Relaxed point defects in MgCd2ZnO4 (Imma)

Each is one defect in a periodic cell, named by the atoms that it adds and removes. Nearby atoms may have rearranged, and its site needn't be the most stable one. Unless it was free, the lattice is the bulk crystal's, which may come from another functional.

Mg in place of one O atom (Cd24Mg13O47Zn12, charge +3, atomic moments summing to 0.6 μB), loosely relaxed in r2SCAN:
96
Lattice="6.3267 0 -8.9749 6.3267 0 8.9749 3.1633 -9.5186 4.4874" pbc="T T T"
Cd 6.357 -0.042 -8.907
Cd 7.882 -1.623 -6.753
O 7.776 -4.816 -4.684
Zn 6.27 -3.216 -4.58
O 7.768 -1.685 -4.374
O 4.877 -1.64 -4.423
Mg 6.331 -0.226 -4.333
Cd 7.616 -4.735 -2.494
Mg 7.759 -7.864 -2.286
O 6.271 -6.51 -2.33
O 6.274 -3.009 -2.306
O 6.321 -0.132 -2.326
O 9.492 -6.567 -2.19
Mg 4.699 -1.644 -2.208
Mg 7.892 -1.645 -2.213
O 9.501 -0.263 -2.175
O 3.151 -0.191 -2.182
O 9.474 -3.292 -2.052
Zn 9.501 -5.074 -0.885
O 8.072 -8.185 -0.25
O 10.915 -8.183 -0.213
O 1.715 -1.618 -0.107
O 4.614 -1.61 -0.1
O 8 -1.578 -0.118
O 10.989 -1.582 -0.132
Cd 6.297 -6.432 -0.004
Zn 3.167 -3.219 0.005
Cd 6.298 -3.203 -0.004
Zn 3.153 -0.067 0.03
Cd 6.301 -0.037 0.02
O 7.903 -4.85 0.109
O 4.625 -4.802 0.086
O 11.087 -4.844 0.112
Zn 9.5 -2.853 0.126
Zn 9.476 -7.035 0.38
O 3.165 -6.254 2.145
O 9.511 -3.336 2.099
Cd 4.725 -7.977 2.243
O 9.491 -6.289 2.163
Mg 4.735 -4.797 2.195
Mg 7.898 -4.799 2.217
Mg 11.077 -4.81 2.214
O 3.149 -3.334 2.15
Cd 4.735 -1.635 2.239
Cd 11.157 -1.563 2.235
Cd 11.161 -8.058 2.325
Cd 7.823 -8.038 2.344
O 6.352 -6.288 2.296
O 12.631 -6.303 2.301
O 6.343 -3.351 2.287
O 12.643 -3.369 2.291
Cd 7.889 -1.599 2.254
O 4.868 -4.814 4.281
Zn 6.365 -6.393 4.415
Zn 12.603 -6.388 4.415
O 7.795 -4.793 4.363
O 11.181 -4.805 4.367
Zn 6.376 -3.171 4.389
Zn 12.67 -9.504 4.505
Cd 3.165 -6.382 4.455
Cd 9.484 -6.389 4.496
Cd 3.154 -3.23 4.459
Cd 9.493 -3.205 4.457
Cd 3.198 -0.103 4.483
Cd 9.461 -0.069 4.477
Zn 6.33 -0.043 4.494
O 4.857 -7.972 4.625
O 7.776 -7.967 4.62
O 11.191 -7.973 4.604
O 14.133 -7.973 4.613
O 4.861 -1.693 4.61
O 7.786 -1.627 4.571
Cd 5.029 -4.728 6.467
O 12.677 -9.434 6.628
O 6.296 -9.425 6.661
Mg 7.937 -7.977 6.743
Mg 11.027 -7.97 6.737
Mg 4.896 -7.868 6.702
O 6.375 -6.505 6.657
Cd 7.974 -4.784 6.736
Cd 10.998 -4.787 6.739
O 6.378 -3.018 6.655
Mg 4.816 -1.597 6.722
Mg 7.918 -1.615 6.724
O 6.338 -0.162 6.675
O 9.476 -9.431 6.818
O 9.485 -6.541 6.804
O 9.487 -3.055 6.79
O 8.024 -8.003 8.874
O 10.954 -7.982 8.858
Cd 6.356 -6.438 8.973
Zn 9.49 -6.389 8.974
Cd 6.362 -3.208 8.961
O 8.035 -4.814 9.06
Cd 7.936 -7.99 11.216
Mg 7.925 -4.812 11.168

Cd in place of one O atom (Cd25Mg12O47Zn12, charge +2), loosely relaxed in r2SCAN:
96
Lattice="6.3267 0 -8.9749 6.3267 0 8.9749 3.1633 -9.5186 4.4874" pbc="T T T"
O 7.821 -4.791 -4.573
Zn 6.343 -3.352 -4.472
O 4.733 -1.713 -4.372
O 7.868 -1.666 -4.352
Zn 6.248 -0.627 -4.218
Mg 7.889 -7.931 -2.272
O 6.367 -6.477 -2.327
O 6.321 -3.033 -2.343
O 6.326 -0.178 -2.293
Cd 7.923 -4.759 -2.245
Mg 4.657 -1.659 -2.185
Mg 7.966 -1.622 -2.18
O 3.182 -0.162 -2.212
O 9.601 -9.341 -2.137
O 9.604 -6.527 -2.144
O 9.503 -3.059 -2.113
O 9.505 -0.15 -2.148
Cd 10.215 -7.93 -0.399
O 8.014 -7.929 -0.115
O 1.711 -1.567 -0.106
O 4.606 -1.584 -0.104
O 8.023 -1.55 -0.09
O 10.985 -1.549 -0.087
Zn 3.212 -0.041 -0.11
Cd 12.653 -9.481 0.014
Cd 12.652 -6.385 0.015
Cd 6.31 -6.339 -0.02
Zn 3.145 -3.205 0.012
Cd 6.264 -3.112 0.003
Zn 9.506 -2.983 0.016
O 4.61 -4.758 0.094
O 11.03 -4.683 0.136
O 7.892 -4.628 0.115
Zn 9.405 -5.714 0.278
Cd 4.752 -7.931 2.148
O 9.484 -3.31 2.144
Cd 7.915 -7.932 2.211
O 3.169 -6.205 2.151
O 9.49 -6.166 2.198
Mg 1.603 -4.769 2.234
Mg 4.733 -4.756 2.223
O 3.156 -3.315 2.162
Cd 1.623 -1.592 2.242
Cd 11.086 -1.584 2.244
Cd 11.123 -7.931 2.292
O 6.345 -6.182 2.278
O 12.668 -6.194 2.34
Mg 7.819 -4.684 2.306
Mg 11.13 -4.72 2.31
O 6.294 -3.282 2.341
Cd 4.74 -1.577 2.253
Cd 7.905 -1.573 2.254
O 12.667 -3.284 2.372
O 4.914 -7.932 4.403
Zn 6.377 -6.304 4.382
O 4.873 -4.78 4.383
O 7.773 -4.761 4.385
O 11.186 -4.789 4.399
Cd 9.485 -9.509 4.502
Zn 12.669 -9.492 4.499
O 7.793 -7.931 4.55
Cd 9.487 -6.352 4.505
Zn 12.668 -6.366 4.499
Cd 3.179 -6.348 4.454
Cd 3.207 -3.207 4.495
Cd 9.431 -3.229 4.491
Zn 6.308 -3.144 4.497
Zn 6.322 -0.003 4.475
Cd 9.475 -0.007 4.466
O 11.209 -7.93 4.582
O 14.154 -7.931 4.6
O 4.825 -1.563 4.594
O 7.771 -1.589 4.58
Mg 5.01 -7.931 6.304
O 6.364 -9.369 6.635
O 12.693 -9.386 6.648
O 6.364 -6.495 6.636
O 6.319 -3.031 6.647
O 6.332 -0.139 6.637
Mg 7.965 -7.932 6.735
Mg 11.083 -7.931 6.727
Cd 4.784 -4.754 6.73
Cd 7.904 -4.768 6.741
Cd 11.069 -4.77 6.742
Mg 4.767 -1.576 6.721
Mg 7.897 -1.589 6.709
O 9.505 -9.376 6.795
O 9.505 -6.488 6.798
O 9.458 -3.062 6.831
O 10.968 -7.934 8.834
O 8.051 -7.932 8.866
Zn 9.488 -6.347 8.967
Cd 6.369 -3.139 8.98
O 7.987 -4.785 9.082
Cd 7.932 -7.931 11.213
Cd 9.507 -9.513 13.428

Cd in place of one O atom (Cd25Mg12O47Zn12, charge +4), loosely relaxed in r2SCAN:
96
Lattice="6.3267 0 -8.9749 6.3267 0 8.9749 3.1633 -9.5186 4.4874" pbc="T T T"
O 7.826 -4.802 -4.558
Zn 6.272 -3.467 -4.479
O 4.672 -1.727 -4.383
Zn 6.31 -0.858 -4.418
O 8.05 -1.581 -4.331
O 6.442 -0.013 -2.548
O 6.314 -2.971 -2.439
O 6.336 -6.443 -2.342
Mg 7.819 -7.932 -2.193
Cd 7.877 -4.724 -2.247
Mg 4.609 -1.66 -2.243
Mg 7.986 -1.584 -2.224
O 3.161 -0.158 -2.18
O 9.509 -3.073 -2.059
O 9.548 -0.114 -2.131
O 9.648 -9.333 -1.866
O 9.65 -6.533 -1.86
O 4.625 -1.535 -0.156
O 7.753 -7.933 -0.124
O 1.713 -1.552 -0.08
O 7.975 -1.488 -0.143
O 10.988 -1.535 -0.07
Zn 3.187 -0.014 -0.074
Cd 9.868 -7.94 -0.024
Cd 6.245 -6.313 -0.008
Zn 3.152 -3.197 -0.002
Cd 6.239 -3.084 -0.03
Zn 9.44 -2.874 0.01
Zn 9.468 -5.494 0.06
O 4.615 -4.727 0.088
O 7.836 -4.614 0.105
O 11.206 -4.761 0.156
O 9.604 -6.332 1.935
O 9.477 -3.371 2.051
Cd 4.754 -7.932 2.19
Cd 7.849 -7.932 2.215
O 3.182 -6.199 2.171
Mg 1.64 -4.762 2.242
Mg 4.738 -4.75 2.229
Mg 7.775 -4.687 2.245
O 3.178 -3.308 2.167
Cd 1.655 -1.608 2.237
Cd 4.74 -1.577 2.241
Cd 7.869 -1.577 2.245
Cd 11.041 -1.62 2.241
O 6.325 -6.188 2.309
Mg 11.147 -4.761 2.261
O 6.288 -3.277 2.336
Cd 11.225 -7.93 2.423
O 12.711 -6.229 2.354
O 12.672 -3.271 2.428
O 11.135 -4.852 4.344
O 7.793 -4.812 4.333
Zn 6.35 -6.327 4.418
O 4.873 -4.793 4.409
Cd 3.187 -9.518 4.491
Cd 9.465 -9.488 4.475
Zn 12.686 -9.467 4.545
O 4.861 -7.93 4.512
O 7.781 -7.931 4.549
Cd 9.465 -6.376 4.474
Zn 12.683 -6.383 4.545
Cd 3.187 -6.343 4.491
Cd 9.402 -3.259 4.458
Cd 3.23 -3.223 4.501
Zn 6.319 -3.154 4.485
Cd 3.269 -0.005 4.51
Zn 6.341 -0.024 4.49
Cd 9.406 -0.033 4.479
O 11.198 -7.929 4.637
O 4.875 -1.593 4.612
O 7.774 -1.619 4.575
O 14.205 -7.926 4.695
Mg 4.91 -7.932 6.453
O 12.663 -9.42 6.633
O 6.333 -9.35 6.682
Mg 7.937 -7.932 6.725
Mg 11.029 -7.931 6.749
O 6.333 -6.514 6.683
Cd 7.903 -4.769 6.729
Cd 11.032 -4.768 6.732
Cd 4.817 -4.737 6.724
O 6.341 -3.039 6.654
Mg 4.805 -1.582 6.731
Mg 7.9 -1.597 6.716
O 6.347 -0.145 6.659
O 9.468 -9.381 6.802
O 9.469 -6.484 6.801
O 9.451 -3.07 6.825
O 7.977 -7.93 8.88
O 10.871 -7.93 8.851
Cd 6.428 -6.338 8.997
Zn 9.503 -6.318 8.976
Cd 6.39 -3.121 8.987
O 8.033 -4.753 9.098
Cd 8.002 -7.931 11.255

Cd in place of one O atom (Cd25Mg12O47Zn12, charge +3, atomic moments summing to 0.8 μB), loosely relaxed in r2SCAN:
96
Lattice="6.3267 0 -8.9749 6.3267 0 8.9749 3.1633 -9.5186 4.4874" pbc="T T T"
O 7.816 -4.801 -4.57
Zn 6.315 -3.392 -4.484
O 4.707 -1.732 -4.374
O 7.924 -1.622 -4.343
Zn 6.249 -0.696 -4.28
O 6.315 -3.016 -2.381
O 6.356 -0.133 -2.36
O 6.356 -6.467 -2.32
Mg 7.864 -7.93 -2.233
Cd 7.903 -4.745 -2.244
Mg 4.64 -1.657 -2.201
Mg 7.965 -1.607 -2.193
O 3.173 -0.157 -2.199
O 9.499 -3.059 -2.099
O 9.507 -0.125 -2.149
O 9.61 -9.348 -2.037
O 9.612 -6.516 -2.03
Cd 10.141 -7.941 -0.308
O 7.964 -7.929 -0.106
O 1.705 -1.554 -0.089
O 4.603 -1.564 -0.115
O 8.006 -1.529 -0.102
O 10.975 -1.545 -0.083
Zn 3.195 -0.028 -0.099
Cd 6.294 -6.332 -0.01
Zn 3.144 -3.2 0.01
Cd 6.249 -3.102 -0.005
Zn 9.477 -2.964 0.006
O 4.609 -4.749 0.095
O 11.082 -4.722 0.144
O 7.872 -4.613 0.113
Zn 9.409 -5.66 0.199
O 9.517 -6.21 2.125
O 9.478 -3.328 2.113
Cd 4.747 -7.93 2.17
Cd 7.896 -7.93 2.211
O 3.168 -6.203 2.161
Mg 1.613 -4.765 2.24
Mg 4.732 -4.753 2.227
O 3.161 -3.311 2.17
Cd 1.628 -1.601 2.244
Cd 11.066 -1.599 2.243
O 6.336 -6.185 2.289
O 12.67 -6.219 2.337
Mg 7.805 -4.687 2.286
Mg 11.125 -4.738 2.293
O 6.287 -3.281 2.345
Cd 4.739 -1.576 2.254
Cd 7.889 -1.575 2.255
Cd 11.136 -7.931 2.36
O 12.662 -3.284 2.39
O 4.89 -7.928 4.442
Zn 6.358 -6.309 4.391
O 4.864 -4.79 4.399
O 7.77 -4.78 4.373
O 11.167 -4.818 4.385
Cd 3.178 -9.517 4.476
Cd 9.473 -9.502 4.5
Zn 12.669 -9.49 4.525
Cd 9.472 -6.361 4.499
Zn 12.671 -6.372 4.527
Cd 3.178 -6.346 4.476
Cd 3.208 -3.211 4.499
Cd 9.413 -3.243 4.485
Zn 6.309 -3.147 4.494
Zn 6.334 -0.008 4.49
Cd 9.458 -0.01 4.477
O 7.778 -7.929 4.559
O 11.21 -7.93 4.612
O 14.175 -7.93 4.644
O 4.843 -1.578 4.606
O 7.771 -1.596 4.583
Mg 4.988 -7.931 6.346
O 6.332 -0.14 6.65
O 6.348 -9.359 6.678
O 12.683 -9.394 6.654
Mg 7.956 -7.931 6.745
Mg 11.062 -7.931 6.742
O 6.348 -6.504 6.68
Cd 7.902 -4.768 6.741
Cd 11.052 -4.769 6.742
Cd 4.791 -4.743 6.732
O 6.324 -3.033 6.655
Mg 4.777 -1.579 6.727
Mg 7.895 -1.591 6.715
O 9.489 -9.378 6.806
O 9.489 -6.484 6.806
O 9.451 -3.063 6.835
O 10.94 -7.93 8.846
O 8.021 -7.931 8.882
Cd 6.375 -9.509 8.999
Cd 6.371 -6.354 8.999
Zn 9.495 -6.336 8.975
Cd 6.369 -3.132 8.986
O 8.001 -4.766 9.093
Cd 7.954 -7.931 11.239

Zn in place of one O atom (Cd24Mg12O47Zn13, charge +2), loosely relaxed in r2SCAN:
96
Lattice="6.3267 0 -8.9749 6.3267 0 8.9749 3.1633 -9.5186 4.4874" pbc="T T T"
O 7.815 -4.801 -4.563
Zn 6.342 -3.326 -4.463
O 4.768 -1.691 -4.365
O 7.836 -1.671 -4.342
Zn 6.258 -0.519 -4.243
Mg 7.864 -7.93 -2.277
O 6.375 -6.48 -2.307
O 6.319 -3.043 -2.317
O 6.321 -0.183 -2.281
Cd 4.741 -4.767 -2.225
Cd 7.918 -4.755 -2.236
Mg 4.675 -1.653 -2.183
Mg 7.951 -1.624 -2.179
O 3.18 -0.155 -2.201
O 9.486 -0.142 -2.159
O 9.497 -3.062 -2.12
O 9.634 -9.302 -2.045
O 9.635 -6.564 -2.049
Zn 10.05 -7.93 -0.552
O 8.104 -7.929 -0.095
O 1.699 -1.559 -0.091
O 4.608 -1.584 -0.093
O 8.032 -1.563 -0.079
O 10.973 -1.543 -0.078
Zn 3.21 -0.042 -0.087
Cd 12.586 -9.453 0.003
Cd 12.587 -6.412 0.003
Cd 6.313 -6.339 -0.005
Zn 3.145 -3.206 0.018
Cd 6.279 -3.128 0.019
Zn 9.504 -3.028 0.02
O 4.608 -4.76 0.102
O 7.931 -4.66 0.124
O 11.004 -4.678 0.146
Zn 9.426 -5.827 0.254
Cd 4.742 -7.931 2.171
Cd 7.912 -7.932 2.233
Cd 11.07 -7.931 2.193
O 3.16 -6.209 2.157
O 9.485 -6.161 2.213
Mg 4.728 -4.758 2.23
O 3.148 -3.32 2.165
O 9.481 -3.303 2.168
O 6.343 -6.189 2.287
O 12.65 -6.201 2.33
Mg 7.837 -4.692 2.308
Mg 11.115 -4.72 2.311
Cd 1.616 -1.597 2.252
Cd 4.744 -1.578 2.26
Cd 7.906 -1.575 2.262
Cd 11.08 -1.591 2.251
O 6.293 -3.291 2.352
O 12.661 -3.281 2.369
O 4.895 -7.932 4.442
Zn 6.372 -6.301 4.401
O 4.86 -4.785 4.397
O 7.772 -4.76 4.397
O 11.189 -4.779 4.41
Cd 9.497 -9.506 4.504
Zn 12.654 -9.488 4.483
Cd 9.496 -6.355 4.508
Zn 12.651 -6.364 4.485
Cd 3.176 -6.344 4.466
Cd 3.197 -3.195 4.495
Cd 9.442 -3.215 4.506
Zn 6.307 -3.141 4.504
Zn 6.312 -0.002 4.481
Cd 9.479 -0.007 4.483
O 7.787 -7.93 4.565
O 11.221 -7.929 4.561
O 14.171 -7.928 4.618
O 7.769 -1.587 4.589
O 4.809 -1.549 4.592
Mg 5.019 -7.931 6.353
O 6.368 -9.374 6.646
O 6.369 -6.49 6.646
O 6.323 -0.134 6.642
O 12.703 -9.382 6.668
Mg 7.97 -7.931 6.744
Mg 11.086 -7.93 6.737
Cd 7.907 -4.766 6.749
Cd 4.779 -4.748 6.739
O 6.311 -3.025 6.651
Mg 4.753 -1.569 6.715
Mg 7.892 -1.586 6.717
O 9.515 -9.373 6.799
O 9.514 -6.49 6.803
O 9.456 -3.053 6.841
O 10.983 -7.933 8.849
O 8.035 -7.932 8.869
Zn 9.475 -6.347 8.974
Cd 6.36 -3.148 8.982
Cd 6.337 0.001 8.953
O 7.969 -4.798 9.08
Cd 7.913 -7.931 11.215
Mg 7.916 -4.776 11.203

Zn in place of one O atom (Cd24Mg12O47Zn13, charge +4), loosely relaxed in r2SCAN:
96
Lattice="6.3267 0 -8.9749 6.3267 0 8.9749 3.1633 -9.5186 4.4874" pbc="T T T"
O 7.816 -4.814 -4.562
Zn 6.323 -3.367 -4.476
O 4.765 -1.705 -4.387
O 7.962 -1.626 -4.329
Zn 6.325 -0.651 -4.279
O 6.326 -2.999 -2.378
O 6.385 -0.078 -2.397
Mg 7.674 -7.931 -2.325
O 6.322 -6.448 -2.342
Cd 7.896 -4.734 -2.241
Mg 4.653 -1.648 -2.213
Mg 7.981 -1.62 -2.195
O 3.179 -0.151 -2.196
O 9.499 -0.114 -2.175
O 9.52 -3.069 -2.089
O 9.672 -9.33 -1.908
O 9.663 -6.54 -1.924
Zn 9.629 -7.928 -0.58
O 7.83 -7.93 -0.126
O 1.718 -1.532 -0.069
O 4.62 -1.549 -0.121
O 8.008 -1.531 -0.116
O 10.979 -1.531 -0.072
Zn 3.196 -0.018 -0.092
Cd 6.258 -6.3 -0.01
Zn 3.164 -3.189 0.007
Cd 6.27 -3.109 -0.009
Zn 9.485 -2.976 0.014
O 4.619 -4.73 0.093
O 7.923 -4.64 0.097
Zn 9.481 -5.69 0.212
O 11.123 -4.725 0.157
O 9.546 -6.266 2.091
O 9.489 -3.347 2.111
Cd 4.753 -7.931 2.182
Cd 7.879 -7.931 2.223
O 3.175 -6.204 2.163
Mg 1.635 -4.758 2.238
Mg 4.741 -4.752 2.231
O 3.184 -3.316 2.184
Cd 4.75 -1.585 2.249
Cd 7.881 -1.592 2.247
Cd 11.058 -1.613 2.249
Cd 11.126 -7.933 2.309
O 6.341 -6.192 2.291
O 12.661 -6.235 2.311
Mg 7.813 -4.695 2.275
Mg 11.146 -4.725 2.294
O 6.3 -3.296 2.337
Cd 1.659 -1.62 2.254
O 12.684 -3.275 2.395
Zn 6.359 -6.314 4.395
O 4.877 -4.81 4.418
O 7.789 -4.791 4.366
O 11.172 -4.814 4.372
Cd 3.184 -9.517 4.47
Cd 9.474 -9.496 4.496
Zn 12.644 -9.506 4.497
O 4.872 -7.93 4.492
Cd 9.476 -6.365 4.496
Zn 12.648 -6.359 4.493
Cd 3.183 -6.346 4.471
Cd 3.228 -3.226 4.506
Zn 6.331 -3.154 4.49
Cd 9.438 -3.233 4.479
Cd 3.244 -0.027 4.512
Zn 6.339 -0.017 4.493
Cd 9.423 -0.045 4.478
O 7.762 -7.926 4.577
O 11.205 -7.931 4.593
O 14.183 -7.934 4.643
O 4.876 -1.602 4.609
O 7.783 -1.614 4.581
Mg 4.995 -7.932 6.412
O 12.65 -9.417 6.636
O 6.344 -9.359 6.728
Mg 11.016 -7.932 6.746
O 6.344 -6.506 6.728
Cd 7.915 -4.759 6.736
Cd 11.045 -4.753 6.734
Cd 4.818 -4.728 6.742
O 6.348 -3.03 6.668
Mg 4.799 -1.588 6.725
Mg 7.906 -1.592 6.718
O 6.34 -0.141 6.65
O 9.479 -9.382 6.811
Mg 7.948 -7.933 6.752
O 9.479 -6.483 6.811
O 9.465 -3.047 6.828
O 7.993 -7.932 8.893
O 10.921 -7.93 8.851
Cd 6.405 -6.324 8.999
Zn 9.5 -6.325 8.979
Cd 6.39 -3.119 8.991
O 8.034 -4.744 9.096
Cd 7.964 -7.932 11.24

Zn in place of one O atom (Cd24Mg12O47Zn13, charge +3, atomic moments summing to 0.7 μB), loosely relaxed in r2SCAN:
96
Lattice="6.3267 0 -8.9749 6.3267 0 8.9749 3.1633 -9.5186 4.4874" pbc="T T T"
O 7.812 -4.807 -4.569
Zn 6.335 -3.335 -4.467
O 4.776 -1.7 -4.37
O 7.875 -1.64 -4.343
Zn 6.275 -0.552 -4.235
Mg 7.805 -7.931 -2.301
O 6.361 -6.47 -2.315
O 6.321 -3.022 -2.336
O 6.35 -0.14 -2.305
Cd 7.909 -4.745 -2.238
Mg 4.664 -1.653 -2.189
Mg 7.959 -1.622 -2.182
O 3.184 -0.153 -2.205
O 9.481 -0.125 -2.182
O 9.504 -3.061 -2.116
O 9.631 -9.309 -2.027
O 9.631 -6.556 -2.032
Zn 9.891 -7.928 -0.6
O 8.021 -7.928 -0.103
O 4.611 -1.571 -0.1
O 1.707 -1.546 -0.085
O 8.026 -1.546 -0.09
O 10.969 -1.539 -0.083
Zn 3.205 -0.037 -0.097
Cd 12.658 -6.358 0.01
Cd 6.3 -6.326 -0.007
Zn 3.15 -3.203 0.014
Cd 6.277 -3.121 0.011
Zn 9.492 -3.016 0.015
O 4.616 -4.749 0.099
O 11.04 -4.706 0.144
O 7.935 -4.648 0.117
Zn 9.438 -5.786 0.253
O 9.484 -3.322 2.15
Cd 4.744 -7.931 2.174
Cd 7.901 -7.931 2.234
O 3.164 -6.207 2.155
O 9.513 -6.202 2.182
Mg 1.607 -4.767 2.231
Mg 4.734 -4.756 2.229
O 3.162 -3.315 2.174
Cd 1.625 -1.602 2.249
Cd 11.072 -1.6 2.249
Cd 11.087 -7.931 2.261
O 6.346 -6.191 2.285
O 12.644 -6.22 2.304
Mg 7.826 -4.691 2.3
Mg 11.123 -4.722 2.306
O 6.297 -3.293 2.346
Cd 4.745 -1.582 2.256
Cd 7.897 -1.582 2.258
O 12.668 -3.283 2.374
Zn 6.367 -6.306 4.395
O 4.868 -4.799 4.403
O 7.777 -4.775 4.389
O 11.188 -4.797 4.398
Cd 3.177 -9.517 4.465
Cd 9.485 -9.504 4.513
Zn 12.653 -9.497 4.497
O 4.896 -7.932 4.451
Cd 9.486 -6.359 4.513
Zn 12.654 -6.362 4.492
Cd 3.179 -6.348 4.465
Cd 3.205 -3.208 4.496
Cd 9.442 -3.223 4.498
Zn 6.315 -3.146 4.498
Zn 6.326 -0.009 4.487
Cd 9.466 -0.018 4.48
O 7.774 -7.93 4.577
O 11.219 -7.93 4.584
O 14.169 -7.931 4.617
O 4.84 -1.577 4.599
O 7.779 -1.597 4.586
Mg 5.015 -7.932 6.361
O 6.328 -0.137 6.643
O 6.354 -9.366 6.693
O 12.688 -9.393 6.664
Mg 11.062 -7.931 6.742
O 6.354 -6.498 6.694
Cd 7.909 -4.762 6.744
Cd 11.06 -4.763 6.745
Cd 4.787 -4.743 6.737
O 6.325 -3.03 6.659
Mg 4.771 -1.578 6.718
Mg 7.897 -1.589 6.716
O 9.499 -9.376 6.813
Mg 7.961 -7.931 6.752
O 9.5 -6.487 6.814
O 9.46 -3.052 6.835
O 8.005 -7.931 8.88
O 10.96 -7.931 8.85
Cd 6.333 -9.508 8.985
Zn 9.488 -6.335 8.975
Cd 6.367 -3.135 8.984
O 7.998 -4.769 9.087
Cd 7.932 -7.932 11.222
